Relaxed crystal structures

NiTaO4 (I41md), relaxed in HSE06:
{"group": "I4_1md", "cell": {"a": 6.63, "c": 5.819}, "sites": [["Ni", "4a", 0, 0, 0], ["Ta", "4a", 0, 0, 0.4953], ["O", "8b", 0, 0.1867, 0.2431], ["O", "8b", 0, 0.1968, 0.7576]]}

AlTaSiO6 (I41md), relaxed in HSE06:
{"group": "I4_1md", "cell": {"a": 6.279, "c": 17.154}, "sites": [["Ta", "4a", 0, 0, 0.0033], ["Al", "4a", 0, 0, 0.1683], ["Si", "4a", 0, 0, 0.3348], ["Ta", "4a", 0, 0, 0.5], ["Si", "4a", 0, 0, 0.6693], ["Al", "4a", 0, 0, 0.8337], ["O", "8b", 0, 0.2031, 0.0876], ["O", "8b", 0, 0.1812, 0.257], ["O", "8b", 0, 0.1928, 0.4103], ["O", "8b", 0, 0.1985, 0.5899], ["O", "8b", 0, 0.1865, 0.7457], ["O", "8b", 0, 0.211, 0.9167]]}

HfTa2SiB2O12 (I41md), relaxed in HSE06:
{"group": "I4_1md", "cell": {"a": 6.365, "c": 16.861}, "sites": [["Hf", "4a", 0, 0, 0.0004], ["Si", "4a", 0, 0, 0.1722], ["Ta", "4a", 0, 0, 0.3415], ["B", "4a", 0, 0, 0.5066], ["Ta", "4a", 0, 0, 0.6719], ["B", "4a", 0, 0, 0.8347], ["O", "8b", 0, 0.181, 0.2363], ["O", "8b", 0, 0.1777, 0.5646], ["O", "8b", 0, 0.1802, 0.8931], ["O", "8b", 0, 0.3091, 0.3621], ["O", "8b", 0, 0.3253, 0.6965], ["O", "8b", 0, 0.3265, 0.0274]]}

TiTa3WB5O20 (I41md), relaxed in HSE06:
{"group": "I4_1md", "cell": {"a": 6.174, "c": 27.169}, "sites": [["Ti", "4a", 0, 0, 0.0004], ["W", "4a", 0, 0, 0.2005], ["Ta", "4a", 0, 0, 0.3996], ["Ta", "4a", 0, 0, 0.6004], ["Ta", "4a", 0, 0, 0.7991], ["B", "4a", 0, 0, 0.0988], ["B", "4a", 0, 0, 0.2991], ["B", "4a", 0, 0, 0.5007], ["B", "4a", 0, 0, 0.7009], ["B", "4a", 0, 0, 0.9004], ["O", "8b", 0, 0.1778, 0.0647], ["O", "8b", 0, 0.1748, 0.2631], ["O", "8b", 0, 0.1809, 0.4645], ["O", "8b", 0, 0.1799, 0.665], ["O", "8b", 0, 0.179, 0.8654], ["O", "8b", 0, 0.3166, 0.1857], ["O", "8b", 0, 0.3248, 0.3864], ["O", "8b", 0, 0.3225, 0.5848], ["O", "8b", 0, 0.3224, 0.785], ["O", "8b", 0, 0.3199, 0.9851]]}

Ta3WMoB5O20 (I41md), relaxed in HSE06:
{"group": "I4_1md", "cell": {"a": 6.241, "c": 27.059}, "sites": [["Mo", "4a", 0, 0, -0.0007], ["W", "4a", 0, 0, 0.2007], ["Ta", "4a", 0, 0, 0.4007], ["Ta", "4a", 0, 0, 0.6], ["Ta", "4a", 0, 0, 0.7991], ["B", "4a", 0, 0, 0.0998], ["B", "4a", 0, 0, 0.3001], ["B", "4a", 0, 0, 0.5], ["B", "4a", 0, 0, 0.6999], ["B", "4a", 0, 0, 0.9], ["O", "8b", 0, 0.1745, 0.0637], ["O", "8b", 0, 0.1742, 0.2635], ["O", "8b", 0, 0.176, 0.4645], ["O", "8b", 0, 0.1773, 0.6646], ["O", "8b", 0, 0.1767, 0.8648], ["O", "8b", 0, 0.326, 0.1865], ["O", "8b", 0, 0.3255, 0.3861], ["O", "8b", 0, 0.3231, 0.5852], ["O", "8b", 0, 0.3228, 0.7854], ["O", "8b", 0, 0.3241, 0.9855]]}

HfTa3WB5O20 (I41md), relaxed in HSE06:
{"group": "I4_1md", "cell": {"a": 6.231, "c": 27.303}, "sites": [["Hf", "4a", 0, 0, 0.0003], ["W", "4a", 0, 0, 0.2], ["Ta", "4a", 0, 0, 0.3996], ["Ta", "4a", 0, 0, 0.6003], ["Ta", "4a", 0, 0, 0.7995], ["B", "4a", 0, 0, 0.1], ["B", "4a", 0, 0, 0.2992], ["B", "4a", 0, 0, 0.5007], ["B", "4a", 0, 0, 0.7006], ["B", "4a", 0, 0, 0.899], ["O", "8b", 0, 0.1818, 0.0671], ["O", "8b", 0, 0.1702, 0.2632], ["O", "8b", 0, 0.1801, 0.4643], ["O", "8b", 0, 0.1791, 0.6645], ["O", "8b", 0, 0.1795, 0.8649], ["O", "8b", 0, 0.3123, 0.1835], ["O", "8b", 0, 0.3243, 0.3868], ["O", "8b", 0, 0.3234, 0.585], ["O", "8b", 0, 0.3232, 0.7851], ["O", "8b", 0, 0.3252, 0.9848]]}

TiTa3WB5O20 (Imm2), relaxed in HSE06:
{"group": "Imm2", "cell": {"a": 6.176, "b": 6.174, "c": 27.16}, "sites": [["Ti", "2a", 0, 0, -0.0005], ["Ta", "2a", 0, 0, 0.1995], ["Ta", "2a", 0, 0, 0.4008], ["Ti", "2a", 0, 0, 0.5996], ["Ta", "2a", 0, 0, 0.8001], ["W", "2b", 0, 0.5, 0.05], ["Ta", "2b", 0, 0.5, 0.2496], ["Ta", "2b", 0, 0.5, 0.4517], ["W", "2b", 0, 0.5, 0.6482], ["Ta", "2b", 0, 0.5, 0.8505], ["B", "2a", 0, 0, 0.098], ["B", "2a", 0, 0, 0.3002], ["B", "2a", 0, 0, 0.5009], ["B", "2a", 0, 0, 0.6991], ["B", "2a", 0, 0, 0.9016], ["B", "2b", 0, 0.5, 0.1488], ["B", "2b", 0, 0.5, 0.3506], ["B", "2b", 0, 0.5, 0.5496], ["B", "2b", 0, 0.5, 0.7495], ["B", "2b", 0, 0.5, 0.9512], ["O", "4d", 0, 0.1821, 0.0645], ["O", "4d", 0, 0.1776, 0.2643], ["O", "4d", 0, 0.1776, 0.4659], ["O", "4d", 0, 0.1821, 0.6637], ["O", "4d", 0, 0.1787, 0.8651], ["O", "4d", 0, 0.3208, 0.1842], ["O", "4d", 0, 0.3207, 0.3854], ["O", "4d", 0, 0.3247, 0.5868], ["O", "4d", 0, 0.3216, 0.7842], ["O", "4d", 0, 0.3251, 0.9873], ["O", "4c", 0.1807, 0, 0.1347], ["O", "4c", 0.1791, 0, 0.335], ["O", "4c", 0.1801, 0, 0.5366], ["O", "4c", 0.1788, 0, 0.7341], ["O", "4c", 0.178, 0, 0.9361], ["O", "4c", 0.3202, 0, 0.0157], ["O", "4c", 0.3248, 0, 0.2127], ["O", "4c", 0.3219, 0, 0.4157], ["O", "4c", 0.3237, 0, 0.6133], ["O", "4c", 0.3217, 0, 0.8147]]}

TiTa3WB5O20 (Imm2), relaxed in HSE06:
{"group": "Imm2", "cell": {"a": 30.859, "b": 6.174, "c": 5.434}, "sites": [["Ta", "2a", 0, 0, 0], ["Ti", "4c", 0.1995, 0, 0.0015], ["Ta", "4c", 0.3995, 0, 0.001], ["Ta", "2b", 0, 0.5, 0.2499], ["W", "4c", 0.2984, 0, 0.7499], ["Ta", "4c", 0.1014, 0, 0.7524], ["B", "2a", 0, 0, 0.5021], ["B", "4c", 0.2006, 0, 0.5003], ["B", "4c", 0.3987, 0, 0.5006], ["B", "2b", 0, 0.5, 0.7498], ["B", "4c", 0.101, 0, 0.2496], ["B", "4c", 0.2989, 0, 0.2526], ["O", "4d", 0, 0.179, 0.3254], ["O", "8e", 0.2008, 0.1818, 0.3228], ["O", "8e", 0.3987, 0.1778, 0.3258], ["O", "4d", 0, 0.3219, 0.9259], ["O", "8e", 0.2008, 0.3243, 0.9327], ["O", "8e", 0.3991, 0.3209, 0.9264], ["O", "4c", 0.036, 0, 0.6764], ["O", "4c", 0.1656, 0, 0.677], ["O", "4c", 0.2368, 0, 0.678], ["O", "4c", 0.3624, 0, 0.6785], ["O", "4c", 0.4346, 0, 0.6759], ["O", "4c", 0.0648, 0, 0.0754], ["O", "4c", 0.1367, 0, 0.0753], ["O", "4c", 0.2642, 0, 0.0694], ["O", "4c", 0.3342, 0, 0.0701], ["O", "4c", 0.4641, 0, 0.0749]]}
